Relaxed structures from a DFT study of N at the Σ11 (332)[1-10] symmetric tilt grain boundary in bcc Mo

They can include metastable forms and reference structures, such as a clean host or a free molecule. Learned potentials proposed many of the starting structures, and made any amorphous part.

A slab (Mo152N), relaxed in r2SCAN with the first 24 atoms held:
153
Lattice="8.9117 5.225 0 -8.9117 5.225 0 0 0 37.54" pbc="T T F"
Mo -0.002 0.821 16.909
Mo -4.458 6.046 16.909
Mo -0.002 6.046 16.909
Mo 4.454 6.046 16.909
Mo -2.23 2.281 17.808
Mo 2.226 2.281 17.808
Mo -2.23 7.506 17.808
Mo 2.226 7.506 17.808
Mo -4.458 3.699 18.123
Mo -0.002 3.699 18.123
Mo 4.454 3.699 18.123
Mo -0.002 8.924 18.123
Mo -0.002 1.111 19.419
Mo -4.458 6.336 19.419
Mo -0.002 6.336 19.419
Mo 4.454 6.336 19.419
Mo -6.686 4.928 19.713
Mo -2.23 4.928 19.713
Mo 2.226 4.928 19.713
Mo 6.682 4.928 19.713
Mo -4.458 3.476 20.641
Mo -0.002 3.476 20.641
Mo 4.454 3.476 20.641
Mo -0.002 8.701 20.641
Mo -4.458 4.2 6.487
Mo -0.002 4.2 6.487
Mo 4.454 4.2 6.487
Mo -0.002 9.425 6.486
Mo -6.686 5.542 7.046
Mo -2.231 5.542 7.046
Mo 2.225 5.542 7.046
Mo 6.681 5.542 7.046
Mo -0.002 1.808 7.62
Mo -4.458 7.033 7.62
Mo -0.002 7.033 7.62
Mo 4.454 7.033 7.62
Mo -2.228 3.156 8.18
Mo 2.228 3.156 8.18
Mo -2.228 8.381 8.18
Mo 2.228 8.381 8.18
Mo -4.457 4.623 8.91
Mo -0.001 4.623 8.91
Mo 4.455 4.623 8.91
Mo -0.001 9.848 8.91
Mo -6.685 6.011 9.569
Mo -2.229 6.011 9.569
Mo 2.227 6.011 9.569
Mo 6.683 6.011 9.569
Mo 0 2.245 10.252
Mo -4.456 7.47 10.252
Mo 0 7.47 10.252
Mo 4.456 7.47 10.252
Mo -2.23 3.655 10.927
Mo 2.225 3.655 10.927
Mo -2.23 8.88 10.927
Mo 2.225 8.88 10.927
Mo -4.457 5.085 11.63
Mo -0.001 5.085 11.63
Mo 4.455 5.085 11.63
Mo -0.001 10.31 11.63
Mo -6.686 6.516 12.287
Mo -2.23 6.516 12.287
Mo 2.225 6.516 12.287
Mo 6.682 6.516 12.287
Mo -4.458 2.72 12.956
Mo -0.003 2.72 12.956
Mo 4.453 2.72 12.956
Mo -0.003 7.945 12.956
Mo -6.686 4.139 13.64
Mo -2.23 4.139 13.64
Mo 2.226 4.139 13.64
Mo 6.682 4.139 13.64
Mo -0.003 0.336 14.276
Mo -4.459 5.561 14.276
Mo -0.003 5.561 14.276
Mo 4.453 5.561 14.276
Mo -2.23 1.766 14.979
Mo 2.226 1.766 14.979
Mo -2.23 6.991 14.979
Mo 2.226 6.991 14.979
Mo -4.459 3.174 15.62
Mo -0.003 3.174 15.62
Mo 4.453 3.174 15.62
Mo -0.003 8.399 15.62
Mo -6.687 4.621 16.31
Mo -2.231 4.622 16.31
Mo 2.225 4.621 16.31
Mo 6.681 4.621 16.31
Mo -2.23 2.046 21.226
Mo 2.225 2.046 21.228
Mo -2.231 7.271 21.226
Mo 2.224 7.271 21.227
Mo -0.002 0.598 21.918
Mo -4.459 5.823 21.92
Mo -0.003 5.823 21.921
Mo 4.451 5.824 21.922
Mo -6.687 4.415 22.561
Mo -2.231 4.416 22.56
Mo 2.225 4.417 22.56
Mo 6.683 4.417 22.561
Mo -4.459 2.983 23.264
Mo -0.004 2.984 23.266
Mo 4.452 2.985 23.263
Mo -0.004 8.211 23.267
Mo -2.229 1.56 23.899
Mo 2.225 1.562 23.898
Mo -2.229 6.789 23.9
Mo 2.223 6.79 23.902
Mo 0 0.141 24.592
Mo -4.462 5.368 24.582
Mo -0.001 5.369 24.587
Mo 4.45 5.368 24.586
Mo -2.231 3.939 25.25
Mo -6.686 3.933 25.258
Mo 2.226 3.94 25.252
Mo 6.678 3.939 25.256
Mo -0.002 2.507 25.912
Mo -4.458 7.731 25.912
Mo -0.004 7.737 25.916
Mo 4.454 7.732 25.912
Mo -6.692 6.301 26.616
Mo -2.227 6.303 26.602
Mo 2.222 6.306 26.626
Mo 6.684 6.301 26.608
Mo -4.459 4.881 27.282
Mo -0.001 4.888 27.281
Mo 4.446 4.895 27.288
Mo -0.008 10.106 27.289
Mo -2.232 3.434 27.961
Mo 2.22 3.434 27.964
Mo -2.23 8.675 27.967
Mo 2.226 8.668 27.98
Mo -0.005 2.027 28.631
Mo -4.461 7.26 28.617
Mo -0.019 7.268 28.628
Mo 4.472 7.259 28.622
Mo -6.69 5.81 29.333
Mo -2.227 5.805 29.334
Mo 2.197 5.807 29.389
Mo 6.687 5.797 29.356
Mo -0.013 4.436 29.916
Mo -4.45 4.458 29.913
Mo 4.421 4.464 29.908
Mo 0.035 9.655 30.054
Mo -2.231 2.995 30.494
Mo 2.238 2.957 30.49
Mo -2.332 8.18 30.476
Mo 2.36 8.161 30.542
Mo -0.018 1.675 31.058
Mo -4.457 6.843 31.062
Mo 4.527 6.838 31.074
Mo -0.156 6.901 31.14
N 0.717 8.557 31.608
